Relaxed point defects in Cs2SmYS4 (Pmma)

Each is one defect in a periodic cell, named by the atoms that it adds and removes. Nearby atoms may have rearranged, and its site needn't be the most stable one. Unless it was free, the lattice is the bulk crystal's, which may come from another functional.

One S vacancy (Cs16S31Sm8Y8, charge +2), loosely relaxed in r2SCAN:
63
Lattice="0 8.2587 -7.1529 0 -8.2587 -7.1529 -16.1216 0 0" pbc="T T T"
Sm -16.101 -0.005 -14.267
Cs -12.005 -0.001 -11.93
S -6.588 -0.002 -11.883
S -1.355 -0.002 -11.794
Y -0.172 -2.313 -10.896
Y -0.172 2.309 -10.896
Y -8.052 -2.07 -10.733
Y -8.052 2.068 -10.733
S -14.649 -4.086 -9.622
S -9.539 -4.125 -9.565
S -9.562 -0.002 -9.571
Cs -4.051 -0.002 -9.555
S -14.649 4.08 -9.621
S -9.539 4.122 -9.565
Cs -4.064 -4.132 -9.518
Cs -4.065 4.128 -9.517
S -1.371 -1.992 -8.455
S -1.368 1.988 -8.453
S -6.567 -6.192 -8.373
S -1.443 -6.182 -8.354
S -6.574 -2.061 -8.385
S -6.57 2.058 -8.389
S -6.57 6.189 -8.369
S -1.446 6.179 -8.356
Cs -12.047 -6.19 -8.347
Cs -11.986 -2.092 -8.328
Cs -11.985 2.088 -8.328
Cs -12.048 6.186 -8.348
Sm -16.084 -4.077 -7.211
Sm -8.053 0.002 -7.152
Sm -16.085 4.077 -7.212
Sm -8.052 -4.135 -7.15
Sm -8.052 4.126 -7.15
Sm -0.163 -0.004 -6.891
Cs -4.076 -6.214 -5.956
Cs -4.116 -2.047 -5.991
Cs -4.117 2.043 -5.991
Cs -4.076 6.211 -5.955
S -14.642 -6.162 -5.88
S -9.557 -6.196 -5.923
S -9.544 -2.064 -5.933
S -14.638 -2.003 -5.947
S -14.641 2 -5.949
S -9.549 2.061 -5.93
S -14.638 6.157 -5.878
S -9.554 6.194 -5.926
Cs -12.054 -4.105 -4.769
S -1.529 -4.013 -4.804
S -1.529 4.008 -4.804
Cs -12.054 4.101 -4.769
S -6.577 -4.129 -4.733
Cs -12.05 -0.002 -4.745
S -6.591 -0.002 -4.729
S -6.577 4.127 -4.732
S -1.524 -0.003 -4.634
Y -8.062 -2.066 -3.568
Y -8.062 2.063 -3.569
Y -16.087 -2.042 -3.515
Y -16.088 2.036 -3.516
S -14.634 -0.002 -2.386
S -9.533 -0.001 -2.409
Cs -4.072 -0.001 -2.341
Sm -8.056 0.001 0

One S vacancy (Cs16S31Sm8Y8, charge +1, atomic moments summing to 0.3 μB), loosely relaxed in r2SCAN:
63
Lattice="0 8.2587 -7.1529 0 -8.2587 -7.1529 -16.1216 0 0" pbc="T T T"
Sm -16.113 -0.004 -14.279
Sm -8.06 0.001 -14.304
Cs -12.068 -0.002 -11.889
S -6.591 -0.002 -11.883
S -1.431 -0.002 -11.845
Y -0.076 -2.169 -10.8
Y -0.076 2.166 -10.799
Y -8.059 -2.067 -10.726
Y -8.059 2.064 -10.726
S -14.652 -4.12 -9.6
S -9.539 -4.126 -9.566
S -9.549 -0.002 -9.569
S -14.651 4.115 -9.6
S -9.54 4.123 -9.566
Cs -4.055 -4.133 -9.53
Cs -4.041 -0.002 -9.549
Cs -4.055 4.129 -9.53
S -6.57 -6.196 -8.374
S -1.463 -6.192 -8.373
S -6.573 -2.063 -8.378
S -1.441 -2.035 -8.411
S -1.439 2.031 -8.409
S -6.569 2.059 -8.382
S -6.573 6.192 -8.371
S -1.466 6.189 -8.375
Cs -12.062 -6.197 -8.347
Cs -12.044 -2.065 -8.347
Cs -12.043 2.062 -8.347
Cs -12.063 6.194 -8.347
Sm -16.104 -4.104 -7.182
Sm -8.058 -4.133 -7.153
Sm -8.059 0.002 -7.155
Sm -16.105 4.104 -7.183
Sm -8.058 4.124 -7.153
Sm -0.06 -0.004 -7.049
Cs -4.054 -6.211 -5.955
Cs -4.07 -2.061 -5.975
Cs -4.071 2.058 -5.975
Cs -4.053 6.208 -5.955
S -14.635 -6.178 -5.904
S -9.554 -6.197 -5.921
S -9.544 -2.065 -5.93
S -14.632 -2.04 -5.936
S -14.634 2.037 -5.939
S -9.549 2.062 -5.927
S -14.632 6.173 -5.902
S -9.551 6.193 -5.923
Cs -12.067 -4.117 -4.766
S -1.481 -4.108 -4.751
Cs -12.066 -0.002 -4.754
Cs -12.067 4.114 -4.765
S -1.481 4.104 -4.751
S -6.585 -4.133 -4.735
S -6.594 -0.003 -4.732
S -1.486 -0.003 -4.734
S -6.585 4.13 -4.734
Y -8.062 -2.07 -3.569
Y -16.104 -2.048 -3.554
Y -16.104 2.043 -3.556
Y -8.062 2.066 -3.57
S -14.643 -0.002 -2.402
S -9.529 -0.002 -2.415
Cs -4.049 -0.001 -2.378

One Sm vacancy (Cs16S32Sm7Y8, charge -3), relaxed in r2SCAN:
63
Lattice="0 8.2587 -7.1529 0 -8.2587 -7.1529 -16.1216 0 0" pbc="T T T"
Cs -12.224 0 -11.957
S -6.581 -0.001 -11.884
S -1.548 -0.001 -11.67
Y -16.113 -2.027 -10.787
Y -16.116 2.029 -10.786
Y -8.071 -2.061 -10.741
Y -8.069 2.061 -10.741
S -14.628 -4.165 -9.551
S -9.525 -4.143 -9.565
Cs -3.987 -4.01 -9.606
S -9.548 0 -9.574
Cs -3.985 4.011 -9.606
S -9.526 4.142 -9.565
S -14.625 4.163 -9.552
S -14.594 0.002 -9.546
Cs -3.979 0.001 -9.436
S -1.603 -6.021 -8.53
S -1.605 6.024 -8.529
S -6.554 -6.198 -8.385
Cs -12.157 -2.111 -8.371
S -6.599 -2.069 -8.375
Cs -12.154 2.109 -8.371
S -6.594 2.068 -8.376
S -6.556 6.198 -8.381
Cs -12.26 -6.281 -8.291
S -1.474 -2.07 -8.342
S -1.472 2.068 -8.338
Cs -12.26 6.281 -8.291
Sm -16.119 -4.245 -7.158
Sm -8.059 -4.155 -7.155
Sm -16.119 -0.002 -7.159
Sm -8.058 0.002 -7.155
Sm -8.058 4.149 -7.155
Sm -16.12 4.249 -7.159
Cs -3.858 -6.281 -6.022
S -14.643 -2.069 -5.973
S -14.645 2.069 -5.978
Cs -3.855 6.281 -6.025
S -9.565 -6.198 -5.927
S -9.519 -2.068 -5.938
Cs -3.958 -2.109 -5.94
S -9.524 2.068 -5.937
Cs -3.962 2.109 -5.944
S -9.561 6.196 -5.93
S -14.514 -6.021 -5.786
S -14.512 6.021 -5.787
Cs -12.138 0 -4.879
S -1.49 -4.165 -4.764
S -1.519 0.001 -4.769
S -1.488 4.164 -4.762
S -6.59 -4.143 -4.746
Cs -12.129 -4.012 -4.709
S -6.568 -0.002 -4.734
Cs -12.13 4.01 -4.706
S -6.59 4.144 -4.745
Y -8.047 -2.063 -3.571
Y -8.047 2.062 -3.573
Y -0.002 -2.03 -3.528
Y 0.001 2.028 -3.529
S -14.568 -0.002 -2.646
S -9.532 0 -2.427
Cs -3.892 -0.001 -2.356
Sm -8.058 0.002 -0.001

One Sm vacancy (Cs16S32Sm7Y8, charge -2, atomic moments summing to 0.6 μB), relaxed in r2SCAN:
63
Lattice="0 8.2587 -7.1529 0 -8.2587 -7.1529 -16.1216 0 0" pbc="T T T"
Cs -12.194 0 -11.95
S -6.576 0 -11.885
S -1.541 0 -11.693
Y -0.015 -2.029 -10.759
Y -0.014 2.029 -10.759
Y -8.07 -2.059 -10.744
Y -8.07 2.059 -10.744
S -14.635 -4.142 -9.562
S -9.523 -4.143 -9.567
Cs -4.015 -4.028 -9.596
S -14.614 0 -9.553
S -9.545 0 -9.572
Cs -4.015 4.028 -9.595
S -14.634 4.141 -9.562
S -9.524 4.142 -9.566
Cs -4.004 -0.001 -9.452
S -1.573 -6.037 -8.515
S -1.575 6.037 -8.516
S -6.558 -6.2 -8.388
Cs -12.133 -2.097 -8.369
S -6.599 -2.07 -8.377
Cs -12.133 2.097 -8.37
S -6.596 2.07 -8.38
S -6.56 6.199 -8.386
Cs -12.221 -6.264 -8.307
S -1.48 -2.072 -8.342
S -1.478 2.071 -8.34
Cs -12.222 6.263 -8.308
Sm -8.057 -8.257 -7.152
Sm -16.119 -4.215 -7.157
Sm -8.058 -4.155 -7.153
Sm -16.119 -0.002 -7.158
Sm -8.057 0.003 -7.153
Sm -8.058 4.15 -7.153
Sm -16.119 4.217 -7.158
Cs -3.893 -6.265 -6.002
S -14.638 -2.071 -5.972
S -14.639 2.07 -5.974
Cs -3.892 6.264 -6.003
S -9.567 -6.2 -5.931
S -9.521 -2.069 -5.938
Cs -3.983 -2.096 -5.943
S -9.526 2.069 -5.936
Cs -3.983 2.096 -5.942
S -9.565 6.199 -5.933
S -14.543 -6.037 -5.799
S -14.542 6.037 -5.798
Cs -12.111 -0.001 -4.863
S -1.482 -4.144 -4.753
S -1.5 -0.001 -4.761
S -1.482 4.143 -4.753
S -6.587 -4.143 -4.743
Cs -12.101 -4.028 -4.719
S -6.567 -0.001 -4.736
Cs -12.101 4.028 -4.718
S -6.587 4.143 -4.742
Y -8.048 -2.06 -3.576
Y -16.103 -2.032 -3.555
Y -16.103 2.031 -3.555
Y -8.047 2.059 -3.577
S -14.577 0 -2.623
S -9.532 0 -2.424
Cs -3.921 0 -2.364

One Y vacancy (Cs16S32Sm8Y7, charge -3), loosely relaxed in r2SCAN:
63
Lattice="0 8.2587 -7.1529 0 -8.2587 -7.1529 -16.1216 0 0" pbc="T T T"
Sm -8.045 0.004 -14.296
Sm -16.116 0.028 -14.238
S -1.605 -0.24 -12.037
S -6.574 0.004 -11.89
Cs -12.234 0.064 -11.865
Y -8.062 -2.045 -10.732
Y -0.001 -2.011 -10.73
Y -8.062 2.065 -10.732
S -14.658 -4.148 -9.607
S -9.503 -4.126 -9.576
S -9.546 0.004 -9.569
Cs -3.888 0.064 -9.596
S -9.55 4.122 -9.566
Cs -3.889 4.061 -9.596
Cs -3.969 -4.095 -9.523
S -14.517 -0.239 -9.426
S -14.516 4.362 -9.425
Cs -12.122 -6.196 -8.497
S -6.555 -6.196 -8.381
S -1.531 -6.197 -8.381
S -6.584 -2.051 -8.388
S -1.509 -2.056 -8.398
Cs -12.25 2.062 -8.415
S -6.571 2.063 -8.374
S -6.583 6.178 -8.389
S -1.51 6.18 -8.399
Cs -12.137 -2.208 -8.28
Cs -12.137 6.335 -8.28
S -1.637 2.063 -8.094
Sm -8.077 0.005 -7.16
Sm -0.009 0.027 -7.226
Sm -8.078 4.122 -7.16
Sm -0.009 4.098 -7.225
Sm -16.115 -4.164 -7.086
Sm -8.045 -4.138 -7.143
S -14.486 -6.197 -6.214
Cs -3.987 -1.925 -6.028
Cs -3.987 6.05 -6.029
S -9.556 -6.196 -5.936
Cs -3.873 -6.197 -5.894
S -14.617 -2.08 -5.909
S -9.542 -2.082 -5.922
S -14.595 2.062 -5.928
S -9.572 2.063 -5.93
S -14.616 6.205 -5.909
S -9.543 6.208 -5.921
Cs -4.001 2.063 -5.81
S -1.605 -3.894 -4.884
Cs -12.154 -0.039 -4.784
Cs -12.154 4.164 -4.785
Cs -12.234 -4.198 -4.713
S -6.57 -4.135 -4.739
S -6.619 -0.007 -4.728
S -1.462 0.014 -4.702
S -6.617 4.133 -4.729
S -1.463 4.11 -4.702
Y -8.063 -2.091 -3.578
Y 0 -2.124 -3.575
Y -8.062 2.064 -3.58
Y 0 2.063 -3.577
S -14.659 0.015 -2.453
S -9.502 -0.006 -2.424
Cs -3.969 -0.038 -2.37

One Y vacancy (Cs16S32Sm8Y7, charge -2, atomic moments summing to 0.6 μB), relaxed in r2SCAN:
63
Lattice="0 8.2587 -7.1529 0 -8.2587 -7.1529 -16.1216 0 0" pbc="T T T"
Sm -16.08 0.036 -14.265
Sm -8.046 0 -14.3
S -1.569 -0.229 -12.01
Cs -12.203 0.045 -11.887
S -6.58 -0.002 -11.887
Y -8.062 -2.059 -10.736
Y -0.002 -2.05 -10.729
Y -8.062 2.062 -10.736
S -14.643 -4.149 -9.602
S -9.507 -4.131 -9.574
S -9.533 -0.002 -9.569
Cs -3.918 0.045 -9.575
S -9.532 4.128 -9.569
Cs -3.918 4.08 -9.575
Cs -3.986 -4.105 -9.524
S -14.552 -0.229 -9.453
S -14.553 4.354 -9.453
Cs -12.094 -6.196 -8.481
S -6.56 -6.196 -8.381
S -1.508 -6.196 -8.376
S -1.505 -2.078 -8.381
S -6.584 -2.049 -8.389
Cs -12.228 2.062 -8.395
S -6.591 2.063 -8.372
S -6.585 6.174 -8.389
S -1.505 6.203 -8.382
Cs -12.105 -2.179 -8.3
Cs -12.106 6.304 -8.3
S -1.645 2.062 -8.101
Sm -0.043 0.036 -7.199
Sm -0.044 4.089 -7.199
Sm -16.08 -4.169 -7.112
Sm -8.045 -4.133 -7.148
Sm -8.077 -0.001 -7.149
Sm -8.077 4.126 -7.149
S -14.48 -6.196 -6.208
Cs -4.02 -1.956 -6.008
Cs -4.021 6.082 -6.008
S -9.542 -6.196 -5.943
Cs -3.898 -6.196 -5.908
S -14.621 -2.055 -5.925
S -9.548 -2.086 -5.923
S -14.616 2.063 -5.934
S -9.57 2.062 -5.931
S -14.621 6.181 -5.925
S -9.548 6.211 -5.923
Cs -4.028 2.062 -5.825
S -1.569 -3.904 -4.858
Cs -12.137 -0.027 -4.784
Cs -12.137 4.152 -4.784
Cs -12.203 -4.179 -4.734
S -6.58 -4.132 -4.733
S -6.607 -0.003 -4.728
S -1.477 0.018 -4.707
S -6.609 4.128 -4.728
S -1.478 4.108 -4.707
Y -8.062 -2.074 -3.583
Y -0.002 -2.083 -3.577
Y -8.062 2.062 -3.582
Y 0.001 2.063 -3.577
S -14.644 0.016 -2.448
S -9.509 -0.003 -2.421
Cs -3.986 -0.028 -2.371

One interstitial S atom (Cs16S33Sm8Y8, charge -2), relaxed in r2SCAN:
65
Lattice="0 8.2587 -7.1529 0 -8.2587 -7.1529 -16.1216 0 0" pbc="T T T"
Sm -8.032 0.002 -14.287
Sm -0.553 -0.008 -14.14
S -3.21 -0.004 -13.709
Cs -12.159 -0.002 -11.895
S -6.709 0 -11.857
S -1.137 -0.002 -11.431
Y -8.114 -2.053 -10.718
Y -8.114 2.051 -10.717
Y -15.983 -2.094 -10.619
Y -15.983 2.09 -10.62
Cs -3.984 -0.003 -9.922
Cs -4.007 -4.055 -9.647
Cs -4.007 4.05 -9.65
S -14.518 -4.163 -9.484
S -9.611 -4.126 -9.547
S -9.591 -0.002 -9.533
S -9.613 4.124 -9.545
S -14.517 4.158 -9.484
S -14.466 -0.001 -9.391
S -1.46 -6 -8.467
S -1.466 5.995 -8.473
S -6.652 -6.16 -8.41
S -6.593 -2.062 -8.363
S -6.584 2.059 -8.369
S -6.658 6.157 -8.404
Cs -12.169 -6.263 -8.268
Cs -12.082 -2.086 -8.278
S -1.474 -2.064 -8.301
Cs -12.081 2.082 -8.277
S -1.467 2.06 -8.295
Cs -12.17 6.26 -8.268
Sm -16.079 -4.138 -7.095
Sm -8.123 -4.126 -7.15
Sm -16.082 -0.007 -7.11
Sm -8.087 0.005 -7.146
Sm -16.079 4.144 -7.095
Sm -8.123 4.113 -7.15
Cs -4.129 -5.504 -6.178
Cs -4.128 5.496 -6.181
S -14.683 -6.225 -5.892
S -9.588 -6.202 -5.917
S -14.572 -2.059 -5.881
S -9.598 -2.049 -5.918
Cs -4.004 -1.91 -5.924
Cs -4.006 1.901 -5.924
S -9.606 2.047 -5.913
S -14.578 2.055 -5.886
S -14.677 6.221 -5.887
S -9.583 6.197 -5.922
Cs -12.124 -4.156 -4.751
Cs -12.125 4.152 -4.751
S -6.727 -4.079 -4.686
S -1.386 -4.12 -4.672
Cs -12.145 -0.002 -4.682
S -6.681 -0.003 -4.72
S -1.41 -0.002 -4.698
S -6.727 4.077 -4.684
S -1.386 4.115 -4.671
Y -16.059 -2.06 -3.51
Y -8.151 -2.051 -3.545
Y -8.15 2.047 -3.546
Y -16.059 2.055 -3.511
S -9.603 -0.001 -2.368
Cs -4.029 -0.001 -2.438
S -14.721 -0.001 -2.298

One interstitial S atom (Cs16S33Sm8Y8, charge -1, atomic moments summing to 0.6 μB), loosely relaxed in r2SCAN:
65
Lattice="0 8.2587 -7.1529 0 -8.2587 -7.1529 -16.1216 0 0" pbc="T T T"
Sm -8.083 0.001 -14.283
Sm -0.282 -0.004 -14.214
S -2.858 -0.004 -13.322
Cs -12.143 -0.001 -11.903
S -6.67 -0.002 -11.884
S -1.192 -0.002 -11.497
Y -8.1 -2.058 -10.712
Y -8.1 2.056 -10.711
Y -16.012 -2.138 -10.642
Y -16.012 2.135 -10.643
Cs -4.014 -0.002 -9.788
Cs -4.024 -4.071 -9.642
Cs -4.023 4.067 -9.643
S -14.561 -4.168 -9.516
S -9.61 -4.121 -9.546
S -14.561 -0.001 -9.465
S -9.568 -0.002 -9.536
S -9.611 4.117 -9.545
S -14.56 4.163 -9.516
S -1.464 -6.053 -8.467
S -1.467 6.049 -8.469
S -6.66 -6.175 -8.395
S -6.583 -2.072 -8.354
S -6.578 2.068 -8.358
S -6.664 6.172 -8.391
Cs -12.147 -6.239 -8.286
Cs -12.097 -2.066 -8.307
S -1.483 -2.083 -8.326
Cs -12.097 2.062 -8.307
S -1.481 2.079 -8.324
Cs -12.148 6.236 -8.286
Sm -16.099 -4.139 -7.116
Sm -8.135 -4.116 -7.148
Sm -16.117 -0.004 -7.126
Sm -8.069 0.002 -7.134
Sm -16.1 4.138 -7.116
Sm -8.134 4.106 -7.148
Cs -4.192 -5.567 -6.185
Cs -4.191 5.56 -6.186
S -14.669 -6.216 -5.9
S -9.589 -6.194 -5.904
S -14.606 -2.057 -5.91
S -9.6 -2.04 -5.92
Cs -4.026 -1.926 -5.913
Cs -4.027 1.92 -5.914
S -9.605 2.037 -5.917
S -14.608 2.054 -5.913
S -14.667 6.211 -5.898
S -9.586 6.19 -5.907
Cs -12.116 -4.136 -4.762
Cs -12.117 4.132 -4.761
S -6.713 -4.079 -4.693
S -1.412 -4.123 -4.697
Cs -12.145 -0.002 -4.707
S -6.646 -0.003 -4.683
S -1.459 -0.003 -4.7
S -6.713 4.076 -4.692
S -1.412 4.12 -4.696
Y -8.146 -2.055 -3.547
Y -16.086 -2.046 -3.542
Y -16.086 2.041 -3.543
Y -8.146 2.051 -3.549
S -9.607 -0.002 -2.383
S -14.692 -0.001 -2.338
Cs -4.005 -0.002 -2.245

One interstitial Sm atom (Cs16S32Sm9Y8, charge +3), relaxed in r2SCAN:
65
Lattice="0 8.2587 -7.1529 0 -8.2587 -7.1529 -16.1216 0 0" pbc="T T T"
Sm -14.505 -0.001 -11.901
Cs -11.398 -0.001 -11.91
S -6.572 -0.001 -11.903
S -1.109 -0.002 -11.879
Y -7.997 -2.09 -10.724
Y -7.996 2.088 -10.724
Y -0.251 -2.391 -10.579
Y -0.249 2.384 -10.574
S -14.711 -4.162 -9.554
S -9.518 -4.11 -9.574
Cs -4.107 -0.001 -9.595
S -9.518 4.108 -9.574
S -14.712 4.16 -9.553
Cs -4.164 -4.146 -9.54
S -9.461 -0.001 -9.536
Cs -4.163 4.145 -9.54
S -14.601 0.008 -9.368
Cs -12.001 -6.18 -8.387
S -6.578 -6.188 -8.384
S -1.569 -6.143 -8.427
S -6.552 -2.048 -8.378
S -6.554 2.046 -8.377
S -1.566 6.141 -8.424
Cs -12.002 6.178 -8.385
S -6.577 6.185 -8.386
Cs -12.01 -2.102 -8.309
S -1.583 -2.046 -8.346
S -1.585 2.044 -8.343
Cs -12.008 2.103 -8.307
Sm -8.04 -4.099 -7.166
Sm -0.087 -4.057 -7.165
Sm -8.039 4.099 -7.165
Sm -0.086 4.055 -7.163
Sm -8.046 -0.003 -7.119
Sm -0.076 -0.001 -7.03
Cs -4.128 -6.2 -5.962
S -14.621 -6.044 -6.004
S -14.62 6.035 -5.993
Cs -4.128 6.197 -5.963
S -9.486 -6.16 -5.949
S -14.693 -2.071 -5.934
S -9.548 -2.065 -5.928
Cs -4.153 -2.029 -5.94
Cs -4.154 2.025 -5.939
S -14.692 2.067 -5.933
S -9.545 2.062 -5.929
S -9.488 6.157 -5.947
S -1.569 -4.064 -4.759
Cs -12.048 -0.002 -4.783
S -1.573 4.059 -4.76
Cs -12.015 -4.085 -4.744
S -6.581 -4.118 -4.744
S -6.619 -0.002 -4.713
S -1.521 -0.001 -4.701
Cs -12.013 4.079 -4.742
S -6.581 4.115 -4.744
Y -8.076 -2.068 -3.577
Y -0.024 -2.035 -3.62
Y -0.024 2.032 -3.622
Y -8.076 2.065 -3.577
S -14.671 -0.001 -2.437
S -9.542 -0.001 -2.408
Cs -4.155 -0.002 -2.428
Sm -0.261 0.002 -0.365
Sm -8.007 -0.003 -0.038

One interstitial Sm atom (Cs16S32Sm9Y8, charge +2, atomic moments summing to 0.6 μB), relaxed in r2SCAN:
65
Lattice="0 8.2587 -7.1529 0 -8.2587 -7.1529 -16.1216 0 0" pbc="T T T"
Cs -11.404 0 -11.922
S -6.567 -0.001 -11.907
S -1.152 -0.002 -11.851
Sm -14.461 -0.005 -11.778
Y -0.234 -2.371 -10.666
Y -7.993 -2.088 -10.726
Y -7.993 2.086 -10.726
Y -0.232 2.365 -10.661
S -14.702 -4.166 -9.572
S -9.52 -4.112 -9.58
Cs -4.064 -0.002 -9.609
S -9.52 4.11 -9.58
S -14.703 4.165 -9.572
Cs -4.124 -4.143 -9.541
S -9.461 -0.001 -9.535
Cs -4.123 4.141 -9.541
S -14.539 0.008 -9.247
Cs -12.051 -6.181 -8.37
S -6.57 -6.186 -8.387
S -1.568 -6.159 -8.42
S -6.547 -2.047 -8.382
S -1.577 -2.04 -8.37
S -6.549 2.045 -8.38
S -1.579 2.036 -8.37
Cs -12.051 6.18 -8.369
S -6.569 6.184 -8.389
S -1.565 6.157 -8.418
Cs -12.034 -2.125 -8.294
Cs -12.032 2.127 -8.292
Sm -8.036 -4.097 -7.17
Sm -0.08 -4.059 -7.18
Sm -8.035 4.098 -7.17
Sm -0.081 4.054 -7.18
Sm -8.047 -0.003 -7.122
Sm -0.091 0 -7.047
S -9.475 -6.154 -5.954
Cs -4.089 -6.197 -5.96
S -14.685 -6.056 -5.996
Cs -4.121 -2.02 -5.956
Cs -4.121 2.016 -5.956
S -14.686 6.048 -5.995
S -9.478 6.152 -5.952
Cs -4.09 6.195 -5.96
S -14.693 -2.07 -5.923
S -9.548 -2.067 -5.925
S -14.692 2.067 -5.921
S -9.545 2.064 -5.926
Cs -12.062 -4.109 -4.751
S -1.593 -4.032 -4.782
Cs -12.084 -0.002 -4.785
S -1.597 4.027 -4.783
S -6.578 -4.115 -4.744
S -6.618 -0.001 -4.715
S -1.529 -0.002 -4.691
Cs -12.061 4.105 -4.75
S -6.578 4.112 -4.744
Y -8.078 -2.066 -3.576
Y -0.034 -2.045 -3.616
Y -0.035 2.041 -3.616
Y -8.078 2.064 -3.575
S -14.683 -0.001 -2.427
S -9.55 -0.001 -2.405
Cs -4.128 -0.001 -2.43
Sm -0.236 0.001 -0.291
Sm -8.002 -0.003 -0.042

One interstitial Y atom (Cs16S32Sm8Y9, charge +3), relaxed in r2SCAN:
65
Lattice="0 8.2587 -7.1529 0 -8.2587 -7.1529 -16.1216 0 0" pbc="T T T"
Y -14.585 -0.002 -11.903
Cs -11.471 0 -11.91
S -6.575 -0.001 -11.9
S -1.121 -0.002 -11.876
Y -8.007 -2.084 -10.723
Y -8.007 2.083 -10.723
Y -0.239 -2.393 -10.57
Y -0.238 2.387 -10.564
S -9.517 -4.113 -9.575
Cs -4.107 -0.002 -9.591
S -9.518 4.112 -9.575
S -14.703 -4.17 -9.548
Cs -4.169 -4.14 -9.541
S -9.475 0 -9.544
Cs -4.169 4.14 -9.54
S -14.702 4.167 -9.547
S -14.59 0.007 -9.416
Cs -11.992 -6.186 -8.387
S -6.579 -6.189 -8.381
S -1.566 -6.141 -8.43
S -6.558 -2.048 -8.379
S -6.559 2.046 -8.378
S -1.562 6.139 -8.427
Cs -11.993 6.184 -8.384
S -6.578 6.187 -8.383
Cs -12 -2.103 -8.315
S -1.57 -2.055 -8.335
Cs -11.999 2.104 -8.314
S -1.574 2.053 -8.334
Sm -8.044 -4.102 -7.166
Sm -0.071 -4.072 -7.154
Sm -8.043 4.104 -7.166
Sm -0.07 4.068 -7.154
Sm -8.05 -0.003 -7.127
Sm -0.059 0 -7.04
Cs -4.131 -6.206 -5.959
S -14.602 -6.086 -5.983
S -14.602 6.077 -5.972
Cs -4.132 6.204 -5.959
S -9.494 -6.167 -5.944
S -14.678 -2.073 -5.941
S -9.544 -2.065 -5.927
Cs -4.158 -2.032 -5.943
Cs -4.158 2.029 -5.942
S -14.676 2.07 -5.939
S -9.541 2.063 -5.929
S -9.496 6.164 -5.942
S -1.566 -4.071 -4.759
Cs -12.035 -0.002 -4.784
S -1.567 4.065 -4.76
Cs -12.007 -4.089 -4.742
S -6.588 -4.122 -4.744
S -6.623 -0.001 -4.72
S -1.515 -0.003 -4.715
Cs -12.005 4.083 -4.741
S -6.588 4.121 -4.744
Y -8.075 -2.067 -3.575
Y -0.021 -2.037 -3.629
Y -0.02 2.032 -3.63
Y -8.074 2.066 -3.576
S -14.67 -0.002 -2.445
S -9.538 -0.001 -2.411
Cs -4.16 -0.002 -2.43
Sm -0.259 0.003 -0.371
Sm -8.015 -0.003 -0.034

One interstitial Y atom (Cs16S32Sm8Y9, charge +2, atomic moments summing to 0.7 μB), relaxed in r2SCAN:
65
Lattice="0 8.2587 -7.1529 0 -8.2587 -7.1529 -16.1216 0 0" pbc="T T T"
Cs -11.487 0 -11.921
S -6.566 -0.001 -11.902
S -1.156 -0.001 -11.856
Y -14.563 -0.005 -11.805
Y -8.005 -2.083 -10.728
Y -8.005 2.081 -10.728
Y -0.224 -2.376 -10.641
Y -0.222 2.371 -10.635
S -14.69 -4.178 -9.565
S -9.519 -4.116 -9.577
Cs -4.063 -0.002 -9.599
S -9.518 4.114 -9.577
S -14.689 4.176 -9.565
Cs -4.125 -4.14 -9.541
S -9.478 -0.001 -9.545
Cs -4.125 4.138 -9.541
S -14.533 0.008 -9.316
Cs -12.043 -6.188 -8.371
S -6.574 -6.189 -8.386
S -1.565 -6.157 -8.423
S -6.556 -2.049 -8.383
S -6.558 2.047 -8.381
Cs -12.043 6.186 -8.37
S -6.573 6.187 -8.387
S -1.563 6.155 -8.421
Cs -12.033 -2.121 -8.304
S -1.567 -2.046 -8.349
S -1.57 2.042 -8.349
Cs -12.031 2.123 -8.302
Sm -8.041 -4.103 -7.166
Sm -0.067 -4.073 -7.176
Sm -8.04 4.104 -7.165
Sm -0.067 4.068 -7.174
Sm -8.052 -0.003 -7.127
Sm -0.067 0 -7.065
Cs -4.09 -6.197 -5.959
S -14.658 -6.085 -5.966
Cs -4.12 -2.023 -5.955
Cs -4.12 2.019 -5.955
S -14.657 6.076 -5.966
Cs -4.091 6.195 -5.959
S -9.494 -6.164 -5.948
S -14.68 -2.073 -5.929
S -9.549 -2.068 -5.928
S -14.678 2.07 -5.927
S -9.546 2.065 -5.929
S -9.496 6.162 -5.947
S -1.581 -4.035 -4.782
Cs -12.074 -0.002 -4.785
S -1.584 4.03 -4.784
Cs -12.052 -4.102 -4.747
S -6.581 -4.119 -4.743
S -6.618 -0.001 -4.721
S -1.516 -0.002 -4.709
Cs -12.051 4.098 -4.746
S -6.581 4.117 -4.743
Y -8.076 -2.066 -3.579
Y -0.028 -2.044 -3.621
Y -0.029 2.041 -3.622
Y -8.076 2.064 -3.578
S -14.677 -0.001 -2.434
S -9.544 -0.001 -2.407
Cs -4.128 -0.001 -2.438
Sm -0.237 0 -0.31
Sm -8.011 -0.002 -0.032
